Relaxed surfaces of Mg2Nb2O7 (C2/m)

Miller indices refer to the conventional cell with roughly a = 6.7 Å, b = 8.8 Å, c = 5.3 Å, beta = 102.5°. A slab's termination, or an adsorbate's site, needn't be the most stable one. Unless it was free, the lattice is the bulk crystal's, which may come from another functional.

A (021) slab (8 Mg, 8 Nb and 28 O atoms), relaxed in r2SCAN with the first 22 atoms held:
44
Lattice="6.5959 0 0 2.1942 6.7549 0 0 0 29.1244" pbc="T T F"
O 7.546 4.982 11.742
O 3.398 1.07 12.136
Nb 1.242 1.537 12.531
Mg 5.492 5.716 12.46
O 4.248 4.147 12.729
O 6.044 1.969 12.897
O 3.438 6.545 13.065
Nb 4.25 2.401 13.262
Mg 2.194 4.976 13.334
O 2.095 2.867 13.657
O 6.736 5.71 14.051
O 4.248 2.164 15.073
O 2.294 5.007 15.467
Mg 2.194 2.898 15.791
Nb 6.734 5.474 15.862
O 0.95 1.329 16.06
O 4.94 5.906 16.228
O 6.736 3.727 16.395
Nb 3.147 6.338 16.593
Mg 5.492 2.159 16.664
O 5.393 0.05 16.988
O 3.438 2.893 17.382
O 4.56 4.908 7.425
O 6.569 3.839 9.086
Nb 4.495 4.489 9.091
O 5.225 0.304 9.485
O 2.662 4.967 9.494
Mg 6.178 1.98 9.576
O 4.272 2.663 9.612
Nb 7.503 5.254 9.936
Mg 3.333 1.036 10.095
O 5.296 5.805 10.332
O 1.259 1.644 10.669
O 3.129 6.23 18.456
O 5.688 2.069 18.792
Mg 5.457 0.083 19.029
Nb 3.481 2.62 19.188
O 6.712 5.211 19.513
Mg 4.806 5.895 19.549
O 3.565 0.816 19.639
O 1.726 2.907 19.63
Nb 6.489 3.386 20.034
O 4.416 4.035 20.039
O 6.424 2.966 21.7

A (010) slab (6 Mg, 6 Nb and 21 O atoms), relaxed in r2SCAN:
33
Lattice="5.2738 0 0 1.3805 6.4498 0 0 0 26.7238" pbc="T T F"
O 1.252 1.469 7.401
O 5.402 4.981 7.401
Mg 0 0 7.679
O 3.327 3.225 8.515
Nb 2.345 1.631 8.849
Nb 4.309 4.819 8.849
O 3.902 0.483 9.076
O 2.752 5.966 9.076
O 1.446 1.905 10.407
O 5.209 4.545 10.407
Mg 0 0 10.62
Mg 0.69 3.225 11.732
O 4.608 1.436 11.854
O 2.046 5.014 11.854
O 2.637 0 13.362
Nb 3.598 1.631 13.362
O 2.056 2.817 13.362
O 4.599 3.633 13.362
Nb 3.056 4.819 13.362
O 4.608 1.436 14.869
O 2.046 5.014 14.869
Mg 0.69 3.225 14.992
Mg 0 0 16.104
O 1.446 1.905 16.317
O 5.209 4.545 16.317
O 3.902 0.483 17.648
O 2.752 5.966 17.648
Nb 2.345 1.631 17.874
Nb 4.309 4.819 17.874
O 3.327 3.225 18.208
Mg 0 0 19.044
O 1.252 1.469 19.323
O 5.402 4.981 19.323

A (110) slab (4 Mg, 4 Nb and 14 O atoms), relaxed in r2SCAN with the first 8 atoms held:
22
Lattice="5.2738 0 0 0.6902 5.4252 0 0 0 24.525" pbc="T T F"
Nb 2.398 4.453 10.984
Mg 5.274 2.214 11.306
O 0.741 0.384 11.732
O 3.925 3.74 11.948
O 1.349 3.276 12.577
O 3.843 1.207 12.793
Mg 5.274 4.802 13.219
Nb 2.875 2.563 13.541
O 2.255 1.802 7.408
O 5.146 4.768 7.514
Mg 0.81 3.061 8.121
Nb 3.543 0.78 8.234
O 4.711 1.916 9.108
O 3.306 5.395 9.661
O 1.388 3.304 9.993
O 3.886 3.712 14.532
O 1.968 1.621 14.864
O 5.837 5.101 15.417
Nb 1.04 0.811 16.291
Mg 4.464 3.956 16.404
O 5.401 2.248 17.011
O 3.019 5.214 17.117

A (11-1) slab (12 Mg, 12 Nb and 42 O atoms), relaxed in r2SCAN with the first 24 atoms held:
66
Lattice="7.1023 0 0 3.322 10.4213 0 0 0 26.8099" pbc="T T F"
O 3.363 5.017 11.4
O 5.024 10.228 11.4
Mg 5.095 1.38 12.139
Mg 6.756 6.591 12.139
O 7.132 2.015 12.247
O 8.793 7.226 12.247
O 7.135 4.662 12.606
O 8.796 9.873 12.606
O 3.219 1.745 12.793
O 4.88 6.956 12.793
Nb 1.559 0.988 12.857
Nb 3.22 6.198 12.857
O 5.249 2.693 14.017
Nb 6.91 3.45 13.953
O 6.91 7.904 14.017
Nb 8.571 8.661 13.953
O 2.994 4.986 14.204
O 4.655 10.197 14.204
O 1.337 2.423 14.563
O 2.998 7.634 14.563
Mg 3.373 3.058 14.67
Mg 5.034 8.269 14.67
O 6.766 4.631 15.41
O 8.427 9.842 15.41
O 5.417 0.069 7.409
O 8.479 6.951 8.19
O 3.616 2.304 8.412
O 5.263 7.566 8.359
Mg 3.313 6.933 8.508
Mg 1.665 1.894 8.608
O 5.081 10.37 8.62
Nb 5.259 1.256 8.661
O 6.871 2.261 8.739
O 3.84 5.115 8.677
Nb 6.875 6.786 8.992
Nb 3.584 3.786 9.9
Nb 5.025 9.125 9.855
O 3.322 8.362 9.959
O 6.761 5.349 10.053
O 5.012 0.275 10.244
O 1.843 3.129 10.153
O 6.811 8.106 10.431
Mg 7.032 3.402 10.622
O 5.063 2.95 10.698
Mg 8.737 8.919 10.864
Mg 3.053 5.94 15.946
O 3.405 1.488 16.112
Mg 1.436 1.036 16.188
O 4.979 6.753 16.379
O 3.457 4.163 16.566
O 6.626 1.309 16.657
O 5.029 9.51 16.756
Nb 4.884 0.652 16.91
O 8.468 6.497 16.851
Nb 6.766 5.734 16.955
Nb 4.915 8.073 17.818
O 1.597 2.177 18.071
Nb 3.209 3.182 18.149
O 7.95 9.744 18.133
Mg 6.803 2.544 18.202
O 6.709 4.489 18.19
Mg 8.477 7.926 18.302
O 4.853 2.134 18.398
O 6.527 7.293 18.451
O 3.311 7.909 18.62
O 3.051 4.369 19.401
